Relaxed point defects in Ga3MgGeP5 (I-42d)

Each is one defect in a periodic cell, named by the atoms that it adds and removes. Nearby atoms may have rearranged, and its site needn't be the most stable one. Unless it was free, the lattice is the bulk crystal's, which may come from another functional.

P in place of one Mg atom (Ga48Ge16Mg15P81, charge +3), relaxed in r2SCAN:
160
Lattice="11.0938 0 0 5.5469 11.0938 0 2.7735 -2.7735 27.2256" pbc="T T T"
Ga 0.002 -0.001 0
P 1.481 1.3 1.332
P 7.009 1.311 1.327
P 4.083 4.242 1.327
P 9.627 4.242 1.332
P 7.016 6.849 1.332
P 12.559 6.851 1.328
P 9.635 9.781 1.328
P 15.165 9.79 1.333
Ge 2.792 -0.004 2.74
Ge 8.305 0 2.738
Mg 5.557 2.789 2.681
Mg 11.101 2.77 2.665
Ge 8.321 5.545 2.745
Ge 13.867 5.545 2.734
Mg 5.544 8.32 2.669
Mg 11.085 8.304 2.682
P 4.13 1.35 4.131
P 9.645 1.355 4.116
P 12.539 4.193 4.126
P 4.103 6.897 4.127
P 6.996 9.739 4.121
P 12.514 9.742 4.132
P 6.989 4.211 4.152
P 9.653 6.88 4.152
Ga 5.548 -0.001 5.449
Ga 11.093 0.002 5.384
Ga 11.095 5.518 5.437
Ga 5.548 5.571 5.438
Ga 2.801 2.786 5.45
Ga 8.323 2.772 5.475
Ga 8.321 8.32 5.476
Ga 13.842 8.304 5.451
P 6.923 1.381 6.835
P 12.431 1.401 6.766
P 9.742 4.135 6.846
P 4.225 4.158 6.812
P 12.418 6.93 6.812
P 6.903 6.955 6.845
P 9.72 9.71 6.837
P 15.303 9.694 6.765
Ga 8.331 -0.082 8.079
Ga 2.766 0.085 8.076
Ga 8.321 5.543 8.137
Ga 13.866 5.541 8.079
Ga 5.474 8.307 8.147
Ga 5.563 2.765 8.165
Ga 11.165 2.782 8.151
Ga 11.079 8.323 8.165
P 4.108 1.413 9.478
P 7.052 4.05 9.498
P 12.504 4.165 9.487
P 15.227 6.924 9.482
P 9.587 7.041 9.499
P 12.534 9.679 9.475
P 9.79 1.299 9.584
P 6.858 9.787 9.574
Ge 13.824 2.754 10.759
Ge 13.91 8.337 10.756
Mg 5.548 -0.001 10.931
P 11.096 -0.009 10.899
Ge 8.357 2.761 10.937
Mg 5.533 5.437 10.936
Mg 11.104 5.655 10.939
Ge 8.28 8.327 10.939
P 12.427 1.34 12.162
P 15.305 9.747 12.166
P 7.015 1.47 12.295
P 3.99 3.979 12.281
P 9.658 4.112 12.282
P 6.982 6.973 12.283
P 12.65 7.112 12.281
P 9.626 9.622 12.292
Ga 2.758 -0.083 13.645
Ga 8.335 0.079 13.646
Ga 5.525 2.761 13.632
Ga 11.028 2.778 13.638
Ga 8.322 5.544 13.644
Ga 13.867 5.545 13.597
Ga 11.113 8.328 13.63
Ga 16.712 8.314 13.64
P 6.879 -1.3 14.919
P 4.213 1.294 14.92
P 6.821 4.25 14.926
P 12.414 4.222 14.907
P 9.819 6.841 14.928
P 15.32 6.872 14.905
P 12.391 -1.315 14.985
P 9.795 1.317 14.981
Mg 8.289 2.796 16.322
Mg 13.871 2.774 16.319
Mg 8.351 8.296 16.322
Mg 13.863 8.317 16.32
Ge 5.547 -0.002 16.373
Ge 11.09 0.001 16.426
Ge 11.095 5.516 16.38
Ge 5.545 5.575 16.377
P 4.207 -1.34 17.729
P 9.735 -1.341 17.748
P 6.886 1.339 17.728
P 12.452 1.338 17.747
P 9.739 4.203 17.739
P 15.287 4.23 17.721
P 6.9 6.889 17.737
P 12.447 6.863 17.724
Ga 5.543 2.786 19.049
Ga 8.312 0.004 19.117
Ga 13.878 -0.001 19.118
Ga 11.093 2.773 19.07
Ga 8.321 5.548 19.116
Ga 13.869 5.548 19.116
Ga 11.097 8.307 19.051
Ga 16.643 8.321 19.071
P 6.933 -1.44 20.411
P 12.489 -1.435 20.419
P 4.163 1.441 20.414
P 9.702 1.435 20.42
P 6.934 4.113 20.415
P 12.484 4.113 20.419
P 9.706 6.981 20.417
P 15.252 6.982 20.422
Ga 5.548 0 21.736
Ga 11.095 0 21.739
Ga 11.094 5.547 21.74
Ga 16.641 5.547 21.74
Ga 8.318 2.775 21.797
Ga 13.868 2.773 21.797
Ga 8.324 8.32 21.798
Ga 13.867 8.323 21.797
P 4.127 -1.333 23.098
P 9.676 -1.336 23.098
P 6.969 1.332 23.097
P 12.516 1.335 23.098
P 9.671 4.213 23.098
P 15.22 4.213 23.1
P 6.971 6.881 23.098
P 12.515 6.883 23.098
Ge 8.322 -0.002 24.463
Ge 13.867 -0.002 24.464
Mg 5.548 2.771 24.539
Mg 11.094 2.774 24.538
Ge 8.321 5.547 24.465
Ge 13.866 5.548 24.463
Mg 11.092 8.319 24.54
Mg 16.645 8.32 24.54
P 7.02 -1.308 25.894
P 12.57 -1.307 25.9
P 9.624 1.304 25.894
P 15.169 1.304 25.896
P 7.019 4.24 25.896
P 12.566 4.241 25.896
P 9.62 6.852 25.901
P 15.171 6.851 25.894
Ga 5.552 0 27.212
Ga 11.097 0 27.214
Ga 8.324 2.773 27.216
Ga 13.867 2.772 27.216
Ga 11.094 5.545 27.216
Ga 16.639 5.545 27.214
Ga 13.869 8.319 27.215

P in place of one Mg atom (Ga48Ge16Mg15P81, charge +1), relaxed in r2SCAN:
160
Lattice="11.0938 0 0 5.5469 11.0938 0 2.7735 -2.7735 27.2256" pbc="T T T"
Ga 0.002 -0.001 0
Ga 5.549 5.546 -0.002
Ga 11.095 5.546 -0.002
Ga 8.321 8.318 -0.002
Ga 11.095 11.093 -0.002
P 1.475 1.301 1.331
P 7.015 1.304 1.331
P 4.081 4.243 1.331
P 9.627 4.243 1.331
P 7.016 6.847 1.333
P 12.562 6.848 1.332
P 9.63 9.787 1.331
P 15.171 9.79 1.329
Mg 5.552 2.779 2.685
Mg 11.099 2.773 2.677
Mg 5.547 8.321 2.679
Mg 11.093 8.316 2.686
Ge 2.782 -0.001 2.752
Ge 8.319 0 2.75
Ge 8.322 5.545 2.755
Ge 13.87 5.546 2.752
P 4.118 1.351 4.13
P 9.656 1.352 4.122
P 6.992 4.198 4.138
P 12.537 4.194 4.128
P 4.109 6.899 4.129
P 9.653 6.895 4.134
P 6.991 9.741 4.124
P 12.532 9.743 4.128
Ga 5.555 0.001 5.442
Ga 11.097 0 5.418
Ga 11.095 5.541 5.435
Ga 5.553 5.556 5.438
Ga 2.788 2.78 5.479
Ga 8.33 2.771 5.489
Ga 8.321 8.32 5.488
Ga 13.862 8.317 5.48
P 6.907 1.384 6.823
P 12.436 1.389 6.794
P 4.217 4.162 6.809
P 9.757 4.152 6.824
P 6.89 6.945 6.83
P 12.43 6.934 6.807
P 9.748 9.708 6.815
P 15.306 9.707 6.8
Ga 2.782 0.036 8.103
Ga 8.328 -0.032 8.12
Ga 8.322 5.545 8.127
Ga 13.87 5.549 8.104
Ga 5.556 2.772 8.172
Ga 11.131 2.777 8.171
Ga 5.521 8.326 8.181
Ga 11.092 8.322 8.173
P 4.115 1.423 9.484
P 9.688 1.406 9.511
P 7.006 4.103 9.489
P 12.532 4.141 9.485
P 9.638 6.989 9.486
P 15.205 6.959 9.488
P 6.98 9.703 9.504
P 12.532 9.67 9.489
Ge 13.874 2.785 10.815
Ge 13.855 8.304 10.83
Mg 5.548 0 10.927
P 11.096 -0.003 10.916
Ge 8.323 2.772 10.885
Mg 5.55 5.525 10.924
Mg 11.087 5.565 10.922
Ge 8.321 8.319 10.883
P 12.55 1.459 12.232
P 7.013 1.468 12.288
P 4.068 4.06 12.279
P 9.627 4.087 12.281
P 7.009 7.008 12.282
P 12.564 7.022 12.284
P 9.632 9.621 12.285
P 15.157 9.613 12.274
Ga 2.765 -0.031 13.607
Ga 8.317 0.02 13.624
Ga 5.539 2.769 13.619
Ga 11.069 2.769 13.603
Ga 8.319 5.547 13.628
Ga 13.865 5.541 13.607
Ga 11.099 8.316 13.622
Ga 16.652 8.31 13.615
P 6.855 -1.306 14.935
P 12.39 -1.31 14.939
P 4.226 1.299 14.926
P 9.794 1.304 14.941
P 6.839 4.242 14.938
P 12.398 4.225 14.923
P 9.798 6.846 14.942
P 15.329 6.852 14.93
Mg 8.313 2.776 16.299
Mg 13.866 2.771 16.301
Mg 8.324 8.315 16.301
Mg 13.866 8.32 16.301
Ge 5.539 -0.003 16.368
Ge 11.093 -0.002 16.38
Ge 11.096 5.531 16.371
Ge 5.543 5.552 16.374
P 4.193 -1.338 17.733
P 9.74 -1.336 17.736
P 6.893 1.335 17.728
P 12.446 1.332 17.736
P 9.74 4.206 17.735
P 15.285 4.213 17.732
P 6.897 6.884 17.734
P 12.446 6.875 17.729
Ga 5.546 2.775 19.045
Ga 11.092 8.314 19.044
Ga 8.316 0.002 19.104
Ga 13.869 -0.002 19.108
Ga 11.093 2.771 19.051
Ga 8.32 5.547 19.104
Ga 13.867 5.546 19.105
Ga 16.641 8.32 19.052
P 6.932 -1.438 20.414
P 12.482 -1.436 20.419
P 4.161 1.436 20.417
P 9.705 1.434 20.419
P 6.933 4.112 20.417
P 12.48 4.111 20.418
P 9.706 6.98 20.418
P 15.252 6.982 20.418
Ga 5.547 -0.001 21.734
Ga 11.093 -0.001 21.736
Ga 11.093 5.547 21.736
Ga 16.64 5.548 21.736
Ga 8.318 2.773 21.792
Ga 13.868 2.774 21.793
Ga 8.322 8.321 21.794
Ga 13.867 8.321 21.792
P 4.127 -1.334 23.101
P 9.673 -1.335 23.101
P 6.968 1.332 23.1
P 12.515 1.334 23.1
P 9.671 4.212 23.1
P 15.218 4.214 23.101
P 6.97 6.88 23.1
P 12.515 6.881 23.1
Ge 8.321 -0.002 24.465
Ge 13.867 -0.001 24.465
Mg 5.547 2.773 24.539
Mg 11.094 2.773 24.54
Ge 8.32 5.546 24.465
Ge 13.866 5.548 24.465
Mg 11.094 8.319 24.541
Mg 16.643 8.32 24.54
P 7.019 -1.306 25.897
P 12.568 -1.306 25.898
P 9.623 1.305 25.896
P 15.17 1.304 25.896
P 7.018 4.24 25.897
P 12.566 4.241 25.897
P 9.622 6.85 25.898
P 15.17 6.852 25.896
Ga 5.549 0 27.221
Ga 11.095 0 27.221
Ga 16.64 5.545 27.222

P in place of one Mg atom (Ga48Ge16Mg15P81, charge +2, atomic moments summing to 0.5 μB), relaxed in r2SCAN:
160
Lattice="11.0938 0 0 5.5469 11.0938 0 2.7735 -2.7735 27.2256" pbc="T T T"
Ga 5.548 5.545 -0.003
Ga 11.095 5.547 -0.002
Ga 5.548 11.092 0.002
Ga 11.095 11.092 -0.001
P 1.478 1.299 1.332
P 7.01 1.307 1.336
P 4.079 4.243 1.334
P 9.627 4.242 1.33
P 7.017 6.848 1.331
P 12.564 6.847 1.337
P 9.633 9.782 1.336
P 15.166 9.789 1.333
Mg 5.547 2.78 2.692
Mg 11.096 2.768 2.673
Ge 8.322 5.545 2.749
Mg 5.547 8.322 2.675
Mg 11.095 8.31 2.693
Ge 2.786 -0.002 2.751
Ge 8.311 -0.002 2.751
Ge 13.869 5.544 2.756
P 4.116 1.348 4.146
P 9.652 1.347 4.125
P 6.987 4.207 4.143
P 12.532 4.186 4.134
P 4.111 6.903 4.134
P 9.654 6.884 4.144
P 6.992 9.743 4.126
P 12.527 9.743 4.146
Ga 11.096 -0.001 5.419
Ga 11.091 5.525 5.443
Ga 5.551 5.565 5.444
Ga 5.548 -0.001 5.462
Ga 2.778 2.773 5.485
Ga 8.321 2.77 5.477
Ga 8.322 8.321 5.479
Ga 13.866 8.318 5.484
P 6.912 1.392 6.835
P 12.425 1.38 6.819
P 9.738 4.134 6.835
P 4.212 4.16 6.809
P 12.431 6.93 6.808
P 6.905 6.956 6.837
P 9.731 9.698 6.837
P 15.311 9.713 6.819
Ga 2.766 0.021 8.123
Ga 8.329 -0.022 8.124
Ga 8.32 5.543 8.131
Ga 13.866 5.544 8.095
Ga 5.549 2.78 8.169
Ga 11.11 2.769 8.185
Ga 5.531 8.323 8.185
Ga 11.093 8.309 8.169
P 4.116 1.403 9.478
P 6.963 4.142 9.49
P 12.512 4.142 9.483
P 9.677 6.947 9.488
P 15.22 6.951 9.481
P 12.525 9.689 9.476
P 9.656 1.428 9.602
P 6.988 9.662 9.602
P 11.095 -0.002 10.83
Ge 13.817 2.725 10.763
Ge 13.916 8.367 10.762
Mg 5.548 0 10.941
Ge 8.276 2.843 10.898
Ge 8.365 8.246 10.897
Mg 5.482 5.486 10.966
Mg 11.155 5.606 10.967
P 12.415 1.322 12.156
P 15.321 9.769 12.154
P 7.001 1.499 12.285
P 3.979 3.971 12.283
P 9.632 4.119 12.277
P 7.007 6.971 12.276
P 12.659 7.121 12.283
P 9.64 9.594 12.281
Ga 2.748 -0.093 13.602
Ga 8.345 0.088 13.601
Ga 5.513 2.756 13.633
Ga 11.021 2.761 13.596
Ga 8.321 5.547 13.646
Ga 13.866 5.545 13.593
Ga 11.125 8.336 13.632
Ga 16.715 8.331 13.597
P 6.894 -1.282 14.909
P 4.198 1.279 14.909
P 6.823 4.241 14.93
P 12.398 4.218 14.889
P 9.82 6.851 14.932
P 15.335 6.874 14.886
P 12.395 -1.32 14.973
P 9.791 1.319 14.969
Mg 8.294 2.792 16.317
Mg 13.864 2.774 16.296
Mg 8.347 8.3 16.317
Mg 13.872 8.319 16.296
Ge 5.547 0 16.357
Ge 11.092 0.002 16.402
Ge 11.095 5.517 16.366
Ge 5.547 5.576 16.362
P 4.21 -1.339 17.726
P 9.738 -1.339 17.739
P 6.884 1.338 17.727
P 12.45 1.337 17.738
P 9.741 4.205 17.737
P 15.285 4.23 17.711
P 6.898 6.887 17.737
P 12.451 6.865 17.713
Ga 5.54 2.787 19.04
Ga 11.1 8.306 19.041
Ga 8.31 0 19.107
Ga 13.879 0.001 19.107
Ga 11.094 2.771 19.061
Ga 8.321 5.548 19.11
Ga 13.868 5.547 19.106
Ga 16.641 8.322 19.062
P 6.932 -1.443 20.412
P 12.489 -1.432 20.415
P 4.163 1.442 20.413
P 9.701 1.432 20.416
P 6.933 4.112 20.413
P 12.483 4.114 20.418
P 9.707 6.983 20.415
P 15.253 6.98 20.42
Ga 5.548 0 21.733
Ga 11.095 0 21.736
Ga 11.094 5.548 21.738
Ga 16.641 5.546 21.738
Ga 8.318 2.773 21.793
Ga 13.867 2.774 21.794
Ga 8.324 8.322 21.795
Ga 13.868 8.321 21.795
P 4.127 -1.332 23.099
P 9.676 -1.336 23.099
P 6.97 1.331 23.098
P 12.517 1.334 23.099
P 9.67 4.212 23.098
P 15.219 4.212 23.101
P 6.972 6.88 23.097
P 12.515 6.882 23.1
Ge 8.322 -0.003 24.464
Ge 13.868 -0.001 24.467
Mg 5.548 2.771 24.539
Mg 11.094 2.773 24.539
Ge 8.32 5.545 24.466
Ge 13.867 5.548 24.466
Mg 11.092 8.32 24.542
Mg 16.644 8.318 24.541
P 7.021 -1.308 25.897
P 12.568 -1.307 25.9
P 9.623 1.304 25.896
P 15.17 1.305 25.898
P 7.018 4.239 25.898
P 12.566 4.24 25.897
P 9.622 6.85 25.9
P 15.17 6.852 25.897
Ga 5.55 -0.001 27.219
Ga 11.093 -0.002 27.221
Ga 11.096 5.545 27.221
Ga 16.639 5.544 27.221

P in place of one Ga atom (Ga47Ge16Mg16P81, charge +2), relaxed in r2SCAN:
160
Lattice="11.0938 0 0 5.5469 11.0938 0 2.7735 -2.7735 27.2256" pbc="T T T"
Ga 5.55 -0.002 0.026
Ga 11.092 5.537 -0.002
Ga 5.551 5.557 -0.001
P 1.451 1.323 1.305
P 4.085 4.243 1.328
P 9.624 4.23 1.348
P 12.557 6.849 1.329
P 7.02 6.862 1.35
P 15.196 9.767 1.301
P 7.057 1.302 1.363
P 9.588 9.791 1.364
Ge 8.352 -0.065 2.733
Ge 2.747 0.06 2.738
Mg 5.554 2.773 2.668
Mg 11.125 2.785 2.679
Ge 8.323 5.545 2.75
Ge 13.868 5.546 2.731
Mg 5.52 8.309 2.68
Mg 11.089 8.32 2.669
P 4.101 1.355 4.119
P 7.02 4.161 4.12
P 12.519 4.224 4.121
P 4.125 6.869 4.119
P 9.625 6.93 4.121
P 12.544 9.739 4.117
P 9.756 1.277 4.203
P 6.886 9.817 4.207
Ga 5.55 0 5.421
Ga 2.762 2.785 5.436
Ga 5.549 5.498 5.426
Ga 11.095 5.594 5.428
Ga 13.883 8.308 5.433
P 11.092 -0.002 5.465
Ga 8.337 2.791 5.55
Ga 8.308 8.3 5.551
P 12.359 1.32 6.765
P 6.884 1.39 6.798
P 4.189 4.135 6.802
P 9.768 4.194 6.81
P 6.878 6.896 6.809
P 12.458 6.958 6.801
P 9.762 9.703 6.797
P 15.379 9.768 6.77
Ga 2.778 -0.063 8.138
Ga 8.321 0.062 8.138
Ga 13.868 5.544 8.111
Ga 5.542 2.774 8.185
Ga 11.037 2.784 8.192
Ga 8.322 5.545 8.152
Ga 5.61 8.305 8.194
Ga 11.103 8.318 8.184
P 15.196 6.996 9.449
P 4.079 1.418 9.453
P 9.655 1.429 9.512
P 6.979 4.122 9.489
P 12.54 4.096 9.451
P 9.663 6.973 9.489
P 6.993 9.661 9.512
P 12.566 9.676 9.451
Mg 5.549 0 10.897
Ge 8.305 2.781 10.882
Ge 13.862 2.766 10.863
Mg 11.099 5.525 10.917
Mg 5.541 5.568 10.917
Ge 8.34 8.312 10.887
Ge 13.875 8.328 10.861
Mg 11.096 -0.001 10.955
P 7.001 1.463 12.278
P 12.564 1.471 12.289
P 4.081 4.082 12.263
P 9.627 4.077 12.285
P 7.015 7.014 12.285
P 12.562 7.011 12.26
P 9.643 9.634 12.28
P 15.172 9.623 12.288
Ga 2.779 0 13.626
Ga 8.315 -0.001 13.624
Ga 5.543 2.778 13.614
Ga 11.094 2.774 13.626
Ga 8.323 5.547 13.628
Ga 13.868 5.547 13.61
Ga 11.1 8.315 13.613
Ga 16.643 8.319 13.625
P 6.848 -1.307 14.94
P 12.397 -1.305 14.941
P 4.246 1.308 14.941
P 9.791 1.303 14.94
P 6.847 4.242 14.939
P 12.397 4.247 14.937
P 15.338 6.847 14.937
P 9.796 6.855 14.939
Mg 8.319 2.773 16.3
Mg 13.866 2.776 16.3
Mg 8.322 8.321 16.301
Mg 13.87 8.319 16.298
Ge 5.546 0 16.374
Ge 11.094 0.001 16.375
Ge 5.546 5.545 16.375
Ge 11.097 5.551 16.374
P 4.193 -1.332 17.738
P 9.744 -1.337 17.735
P 6.9 1.332 17.736
P 12.446 1.337 17.735
P 9.742 4.214 17.733
P 15.288 4.212 17.738
P 6.899 6.881 17.735
P 12.446 6.885 17.737
Ga 5.548 2.772 19.044
Ga 11.093 2.775 19.044
Ga 11.092 8.322 19.046
Ga 16.642 8.32 19.046
Ga 8.323 -0.003 19.102
Ga 13.867 0.004 19.105
Ga 8.321 5.546 19.102
Ga 13.867 5.55 19.104
P 6.934 -1.436 20.42
P 12.482 -1.435 20.42
P 4.163 1.437 20.422
P 9.707 1.435 20.418
P 6.931 4.112 20.42
P 12.48 4.113 20.419
P 9.705 6.983 20.421
P 15.254 6.985 20.421
Ga 5.55 0 21.731
Ga 11.094 0.001 21.729
Ga 11.093 5.548 21.729
Ga 16.638 5.549 21.73
Ga 8.32 2.772 21.785
Ga 13.868 2.776 21.786
Ga 8.321 8.321 21.79
Ga 13.868 8.321 21.79
P 4.131 -1.336 23.105
P 9.675 -1.333 23.105
P 6.971 1.333 23.106
P 12.515 1.337 23.1
P 9.673 4.21 23.1
P 15.217 4.215 23.106
P 12.514 6.881 23.104
P 18.058 6.882 23.104
Ge 13.869 0.003 24.448
Ge 8.321 5.546 24.448
Ge 8.326 0.001 24.462
Mg 5.548 2.774 24.529
Mg 11.094 2.774 24.535
Ge 13.86 5.545 24.461
Mg 11.106 8.326 24.54
Mg 16.63 8.315 24.539
P 7.036 -1.305 25.917
P 12.565 -1.303 25.887
P 9.626 1.308 25.909
P 15.166 1.309 25.893
P 7.026 4.238 25.892
P 12.562 4.239 25.91
P 9.624 6.85 25.889
P 15.155 6.849 25.916
Ga 5.556 0.015 27.199
Ga 11.103 0.001 27.21
Ga 11.087 5.546 27.212
Ga 16.634 5.527 27.199
Ga 8.322 8.322 27.189

P in place of one Ga atom (Ga47Ge16Mg16P81, charge +1, atomic moments summing to 0.5 μB), loosely relaxed in r2SCAN:
160
Lattice="11.0938 0 0 5.5469 11.0938 0 2.7735 -2.7735 27.2256" pbc="T T T"
Ga 11.091 5.538 0.002
Ga 5.552 5.554 0.003
Ga 11.094 11.092 0.004
P 1.457 1.301 1.335
P 7.027 1.304 1.335
P 4.08 4.244 1.327
P 9.622 4.231 1.339
P 12.563 6.847 1.327
P 7.022 6.862 1.341
P 9.613 9.787 1.339
P 15.185 9.792 1.335
Mg 5.546 2.772 2.672
Mg 11.09 2.764 2.696
Ge 13.869 5.546 2.744
Mg 5.551 8.328 2.696
Mg 11.097 8.321 2.672
Ge 2.769 0.009 2.756
Ge 8.324 -0.009 2.754
Ge 8.322 5.546 2.751
P 4.109 1.345 4.123
P 6.969 4.208 4.112
P 12.533 4.192 4.118
P 4.11 6.899 4.119
P 9.673 6.886 4.114
P 12.534 9.747 4.123
P 9.623 1.37 4.189
P 7.015 9.721 4.193
Ga 5.549 0 5.432
P 11.098 0.002 5.421
Ga 5.528 5.538 5.429
Ga 11.116 5.554 5.427
Ga 2.761 2.758 5.459
Ga 8.277 2.83 5.519
Ga 8.367 8.263 5.522
Ga 13.884 8.335 5.457
P 12.374 1.325 6.795
P 6.878 1.397 6.804
P 4.19 4.14 6.801
P 9.757 4.182 6.803
P 6.888 6.909 6.806
P 12.456 6.952 6.8
P 9.767 9.697 6.805
P 15.369 9.768 6.789
Ga 2.778 -0.049 8.131
Ga 8.324 0.049 8.125
Ga 8.323 5.544 8.137
Ga 13.868 5.545 8.111
Ga 5.542 2.778 8.184
Ga 11.042 2.773 8.182
Ga 5.602 8.32 8.181
Ga 11.104 8.314 8.183
P 4.089 1.422 9.465
P 9.651 1.424 9.511
P 6.983 4.125 9.49
P 12.532 4.104 9.456
P 9.658 6.97 9.49
P 15.203 6.99 9.454
P 6.994 9.667 9.51
P 12.558 9.674 9.459
Mg 5.55 0 10.902
Mg 11.097 0 10.948
Ge 8.308 2.779 10.872
Ge 13.861 2.77 10.854
Mg 11.098 5.531 10.917
Mg 5.541 5.563 10.916
Ge 8.334 8.313 10.875
Ge 13.877 8.327 10.851
P 7.006 1.464 12.281
P 12.564 1.474 12.288
P 4.079 4.08 12.267
P 9.627 4.077 12.285
P 7.015 7.013 12.285
P 12.564 7.015 12.263
P 9.638 9.631 12.28
P 15.175 9.622 12.286
Ga 2.778 0.001 13.619
Ga 8.318 -0.002 13.618
Ga 5.544 2.776 13.61
Ga 11.093 2.774 13.621
Ga 8.323 5.547 13.622
Ga 13.868 5.548 13.607
Ga 11.099 8.317 13.608
Ga 16.644 8.319 13.62
P 6.848 -1.308 14.94
P 12.397 -1.304 14.942
P 4.247 1.307 14.941
P 9.791 1.303 14.941
P 6.847 4.241 14.939
P 12.398 4.246 14.938
P 15.339 6.849 14.937
P 9.796 6.855 14.939
Mg 8.32 2.773 16.298
Mg 13.867 2.775 16.298
Mg 8.322 8.321 16.299
Mg 13.869 8.319 16.297
Ge 5.547 0 16.372
Ge 11.093 0 16.374
Ge 5.546 5.546 16.371
Ge 11.097 5.55 16.371
P 4.194 -1.333 17.737
P 9.742 -1.337 17.736
P 6.9 1.333 17.736
P 12.446 1.335 17.736
P 9.744 4.214 17.734
P 15.289 4.212 17.737
P 6.899 6.881 17.736
P 12.447 6.884 17.739
Ga 5.548 2.773 19.045
Ga 11.094 2.774 19.045
Ga 11.093 8.322 19.047
Ga 16.641 8.319 19.046
Ga 8.321 -0.001 19.104
Ga 13.867 0.002 19.105
Ga 8.322 5.547 19.102
Ga 13.869 5.548 19.104
P 6.934 -1.436 20.421
P 12.481 -1.436 20.419
P 4.162 1.436 20.42
P 9.708 1.435 20.418
P 6.934 4.112 20.419
P 12.481 4.113 20.419
P 9.707 6.983 20.42
P 15.255 6.983 20.422
Ga 5.549 0.002 21.733
Ga 11.095 0.001 21.732
Ga 11.094 5.548 21.732
Ga 16.64 5.547 21.733
Ga 8.32 2.773 21.788
Ga 13.868 2.774 21.788
Ga 8.321 8.321 21.79
Ga 13.868 8.321 21.792
P 4.128 -1.335 23.101
P 9.673 -1.333 23.103
P 6.969 1.336 23.104
P 12.517 1.334 23.1
P 9.672 4.212 23.099
P 15.22 4.21 23.103
P 12.518 6.879 23.103
P 18.062 6.881 23.101
Ge 8.322 0.002 24.464
Ge 13.869 0 24.458
Mg 5.548 2.773 24.542
Mg 11.094 2.773 24.535
Ge 8.32 5.545 24.457
Ge 13.867 5.542 24.463
Mg 11.1 8.322 24.537
Mg 16.637 8.318 24.538
P 7.024 -1.305 25.903
P 12.567 -1.306 25.892
P 9.623 1.31 25.901
P 15.168 1.301 25.9
P 7.022 4.244 25.901
P 12.565 4.236 25.902
P 15.165 6.85 25.903
P 9.624 6.851 25.89
Ga 5.548 -0.002 27.221
Ga 11.097 0 27.212
Ga 11.093 5.546 27.213
Ga 16.643 5.547 27.222
Ga 8.322 8.319 27.209
